Relaxed structures: PbHf0.75Sn0.25O3/LaAl0.25Y0.75O3 on LaScO3(001)

Each layer is strained to the substrate's lattice, and an alloy is one ordered cell. In a superlattice, the layers' middles were held while the interfaces relaxed.

Bulk PbHf0.75Sn0.25O3, strained in its (001) plane, started from a⁻a⁻c⁺ tilts (PbHf0.75Sn0.25O3), relaxed in r2SCAN:
{"group": "P-1", "cell": {"a": 5.733, "b": 5.733, "c": 8.285, "alpha": 90.0, "beta": 90.01, "gamma": 90.0}, "sites": [["Hf", "1a", 0, 0, 0], ["Hf", "1b", 0, 0, 0.5], ["Hf", "1e", 0.5, 0.5, 0], ["O", "2i", 0.0049, 0.9442, 0.75], ["O", "2i", 0.2056, 0.2947, 0.9725], ["O", "2i", 0.2201, 0.2827, 0.5292], ["O", "2i", 0.2818, 0.7796, 0.4708], ["O", "2i", 0.2948, 0.7949, 0.0264], ["O", "2i", 0.4927, 0.4421, 0.2505], ["Pb", "2i", 0.0135, 0.4999, 0.2516], ["Pb", "2i", 0.4875, 0.0003, 0.749], ["Sn", "1h", 0.5, 0.5, 0.5]]}

Bulk PbHf0.75Sn0.25O3, strained in its (001) plane, started from a⁻a⁻c⁻ tilts (PbHf0.75Sn0.25O3), relaxed in r2SCAN:
{"group": "P-1", "cell": {"a": 5.733, "b": 5.733, "c": 8.309, "alpha": 90.22, "beta": 90.24, "gamma": 90.0}, "sites": [["Hf", "1a", 0, 0, 0], ["Hf", "1b", 0, 0, 0.5], ["Hf", "1e", 0.5, 0.5, 0], ["O", "2i", 0.0335, 0.9659, 0.2498], ["O", "2i", 0.1989, 0.3012, 0], ["O", "2i", 0.216, 0.7138, 0.5278], ["O", "2i", 0.2909, 0.2118, 0.4997], ["O", "2i", 0.2973, 0.797, 0.9741], ["O", "2i", 0.4638, 0.5358, 0.2505], ["Pb", "2i", 0.0103, 0.5092, 0.2464], ["Pb", "2i", 0.4922, 0.9918, 0.2562], ["Sn", "1h", 0.5, 0.5, 0.5]]}

Bulk LaAl0.25Y0.75O3, strained in its (001) plane, started from a⁻a⁻c⁻ tilts (LaAl0.25Y0.75O3), relaxed in r2SCAN:
{"group": "P-1", "cell": {"a": 5.733, "b": 5.733, "c": 8.558, "alpha": 90.32, "beta": 90.54, "gamma": 90.0}, "sites": [["Al", "1a", 0, 0, 0], ["La", "2i", 0.013, 0.4545, 0.2329], ["La", "2i", 0.4815, 0.9621, 0.2343], ["O", "2i", 0.1094, 0.9629, 0.7684], ["O", "2i", 0.192, 0.7301, 0.0487], ["O", "2i", 0.1926, 0.6941, 0.4216], ["O", "2i", 0.2637, 0.1957, 0.0483], ["O", "2i", 0.3051, 0.1935, 0.4191], ["O", "2i", 0.3881, 0.4594, 0.752], ["Y", "1b", 0, 0, 0.5], ["Y", "1e", 0.5, 0.5, 0], ["Y", "1h", 0.5, 0.5, 0.5]]}

A superlattice of the two layers (3 Al, 10 Hf, 11 La, 72 O, 13 Pb, 3 Sn and 8 Y atoms), relaxed in r2SCAN:
120
Lattice="5.733 0 0 0 5.733 0 0.2208 -0.1252 50.4601" pbc="T T T"
Al 0.062 0.005 0.053
O 4.409 1.379 0.334
O 4.391 4.32 0.321
La 0.059 2.839 1.877
La 2.884 5.698 1.868
O 0.473 0.062 1.973
O 2.474 2.933 2.019
O 3.771 0.817 3.738
O 4.89 3.702 3.729
Y 2.946 2.819 4.281
Y 5.723 5.699 4.298
O 1.195 1.651 4.939
O 1.745 4.51 4.946
O 3.569 2.592 6.419
La 2.793 0.173 6.504
La 0.148 3.08 6.532
O 5.158 5.478 6.55
O 1.178 1.503 8.141
O 1.589 4.567 8.144
Y 2.947 2.82 8.557
Al 0.081 5.687 8.557
O 4.306 1.073 8.971
O 4.717 4.137 8.974
O 0.726 0.155 10.539
La 5.758 2.549 10.551
La 3.072 5.459 10.562
O 2.326 3.041 10.679
O 4.099 1.044 12.143
O 4.743 3.914 12.165
Y 2.988 2.797 12.836
Y 0.121 5.663 12.836
O 1.232 1.68 13.507
O 1.877 4.55 13.529
O 3.649 2.552 14.992
La 2.903 0.135 15.109
La 0.217 3.045 15.121
O 5.249 5.438 15.133
O 1.253 1.451 16.696
O 1.668 4.517 16.694
Y 3.023 2.76 17.104
Al 0.149 5.637 17.1
O 4.375 1.018 17.509
O 4.789 4.08 17.519
O 0.766 0.078 19.054
La 0.096 2.508 19.122
La 3.127 5.384 19.071
O 2.393 2.99 19.221
O 4.127 0.998 20.636
O 4.726 3.896 20.714
Y 0.178 5.626 21.27
Y 3.031 2.703 21.374
O 1.056 1.822 21.75
O 1.88 4.478 21.981
La 0.298 3.018 23.522
Pb 3.014 5.655 23.535
O 3.636 2.799 23.627
O 5.477 5.456 23.615
O 1.385 1.617 25.295
O 1.828 4.388 25.27
Hf 0.195 -0.048 25.622
Hf 3.119 2.764 25.625
O 4.757 3.982 25.938
O 4.298 1.128 25.973
Pb 0.2 2.773 27.715
O 2.73 2.837 27.707
O 0.586 5.599 27.696
Pb 3.119 5.538 27.755
O 4.345 1.162 29.512
O 4.675 4.028 29.506
Sn 3.084 2.756 29.76
Hf 0.237 5.638 29.755
O 1.509 1.484 30.026
O 1.829 4.346 30.033
Pb 3.09 -0.041 31.817
O 3.431 2.713 31.822
Pb 0.225 2.845 31.825
O 5.631 5.567 31.826
O 1.398 1.563 33.67
O 1.911 4.428 33.661
Hf 3.088 2.74 33.889
Hf 0.222 5.606 33.889
O 4.265 1.052 34.117
O 4.779 3.916 34.108
Pb 0.22 2.668 35.969
O 2.756 2.782 35.965
Pb 3.087 5.529 35.974
O 0.542 5.634 35.96
O 4.334 1.135 37.79
O 4.691 3.991 37.79
Sn 3.088 2.74 38.032
Hf 0.221 5.607 38.032
O 1.485 1.489 38.274
O 1.842 4.345 38.274
Pb 3.089 -0.049 40.09
O 3.42 2.698 40.099
Pb 0.223 2.812 40.095
O 5.634 5.579 40.104
O 1.4 1.567 41.99
O 1.904 4.436 41.989
Hf 0.21 -0.09 42.196
Hf 3.091 2.771 42.179
O 4.238 1.041 42.384
O 4.792 3.911 42.376
Pb 3.045 0.02 44.304
O 2.798 2.681 44.272
Pb 0.232 2.936 44.319
O 0.492 5.52 44.299
O 4.624 1.434 46.14
O 4.416 4.276 46.178
Sn 3.088 2.762 46.338
Hf 5.908 -0.069 46.416
O 1.848 1.126 46.545
O 1.493 3.997 46.572
Pb 2.875 0.034 48.447
O 3.32 2.661 48.401
Pb 0.266 3.068 48.472
O 5.851 5.493 48.542
O 1.751 1.154 50.338
Hf 3.133 2.728 50.424
O 1.584 4.125 50.351
